Relaxed point defects in Ba2FeS4 (P-1)

Each is one defect in a periodic cell, named by the atoms that it adds and removes. Nearby atoms may have rearranged, and its site needn't be the most stable one. Unless it was free, the lattice is the bulk crystal's, which may come from another functional.

One S vacancy (Ba32Fe16S63), relaxed in r2SCAN+rVV10:
111
Lattice="12.4512 0.0107 0.0042 24.8352 -3.054 12.3384 0.7505 -19.4263 0.0059" pbc="T T T"
S 11.452 -16.085 0.433
S 4.846 -6.416 0.448
S 5.226 -16.157 0.497
S 11.089 -6.381 0.474
Ba 7.97 -5.993 1.235
Ba 14.216 -5.945 1.248
Ba 14.524 -15.757 1.341
Ba 8.373 -15.67 1.255
S 8.549 -19.535 1.383
S 14.804 -19.432 1.404
S 8.06 -9.787 1.386
S 14.293 -9.805 1.39
Fe 7.45 -2.317 1.436
Fe 7.73 -11.998 1.455
Fe 13.95 -12.017 1.455
Fe 13.676 -2.222 1.453
Ba 5.475 -19.031 1.748
S 5.545 -12.427 1.749
S 5.264 -2.732 1.746
S 11.761 -12.396 1.75
Ba 4.93 -9.257 1.83
Ba 11.168 -9.228 1.833
S 11.488 -2.611 1.763
Ba 11.626 -18.849 1.926
S 8.362 -3.321 3.248
S 8.652 -12.988 3.276
S 14.869 -13.025 3.27
S 14.567 -3.26 3.259
S 19.764 -17.053 3.848
Fe 17.053 -12.66 3.772
Fe 10.831 -12.568 3.779
Fe 10.529 -2.896 3.771
Fe 16.733 -2.832 3.766
S 13.464 -17.059 3.898
S 9.416 -17.035 3.862
S 8.997 -7.319 3.872
S 13.169 -7.315 3.855
S 15.272 -7.328 3.867
S 19.344 -7.307 3.862
Ba 14.539 -19.856 4.703
Ba 20.828 -19.925 4.713
Ba 14.199 -10.213 4.718
Ba 20.421 -10.178 4.726
S 17.66 -20.194 4.805
S 11.067 -10.546 4.849
S 11.452 -20.327 4.89
S 17.303 -10.644 4.852
S 17.589 -14.361 5.086
S 11.131 -4.518 5.133
S 17.351 -4.432 5.134
S 11.431 -14.157 5.159
Ba 14.453 -14.866 5.836
Ba 20.772 -14.797 5.843
Ba 14.195 -5.069 5.842
Ba 20.411 -5.076 5.856
Ba 23.899 -17.381 6.403
Ba 17.716 -17.393 6.54
Ba 17.253 -7.695 6.493
Ba 23.489 -7.67 6.495
S 20.722 -17.991 7.193
S 27.017 -17.945 7.181
S 20.322 -8.255 7.208
S 26.553 -8.274 7.2
S 20.689 -11.898 7.488
S 26.924 -11.915 7.497
S 20.36 -2.191 7.495
S 26.586 -2.157 7.488
Ba 17.561 -12.335 7.599
Ba 23.798 -12.259 7.641
Ba 23.466 -2.571 7.628
Ba 17.235 -2.548 7.617
S 18.662 -15.164 8.513
S 22.768 -15.16 8.45
S 29.009 -15.182 8.485
S 24.869 -15.149 8.477
S 18.296 -5.445 8.464
S 22.436 -5.44 8.481
S 24.539 -5.442 8.493
S 28.644 -5.426 8.46
Fe 21.339 -19.592 8.569
Fe 27.562 -19.565 8.573
Fe 20.92 -9.876 8.566
Fe 27.151 -9.892 8.564
S 23.519 -19.185 9.053
S 29.744 -19.185 9.102
S 23.094 -9.462 9.092
S 29.335 -9.502 9.06
Ba 26.831 -13.254 10.52
Ba 33.06 -13.232 10.514
Ba 26.51 -3.483 10.511
Ba 32.761 -3.517 10.512
S 32.855 -19.766 10.608
S 26.624 -19.743 10.599
S 26.219 -10.071 10.596
S 32.433 -10.074 10.594
Fe 24.44 -20.175 10.877
Fe 30.672 -20.187 10.911
Fe 24.03 -10.466 10.899
Fe 30.249 -10.492 10.884
S 29.627 -2.98 10.923
S 23.701 -12.68 10.964
S 29.925 -12.703 10.96
S 23.394 -2.962 10.975
Ba 23.799 -16.5 11.082
Ba 30.011 -16.524 11.123
Ba 23.482 -6.762 11.12
Ba 29.695 -6.798 11.077
S 26.909 -16.114 11.901
S 33.142 -16.065 11.89
S 32.821 -6.378 11.857
S 26.609 -6.324 11.885
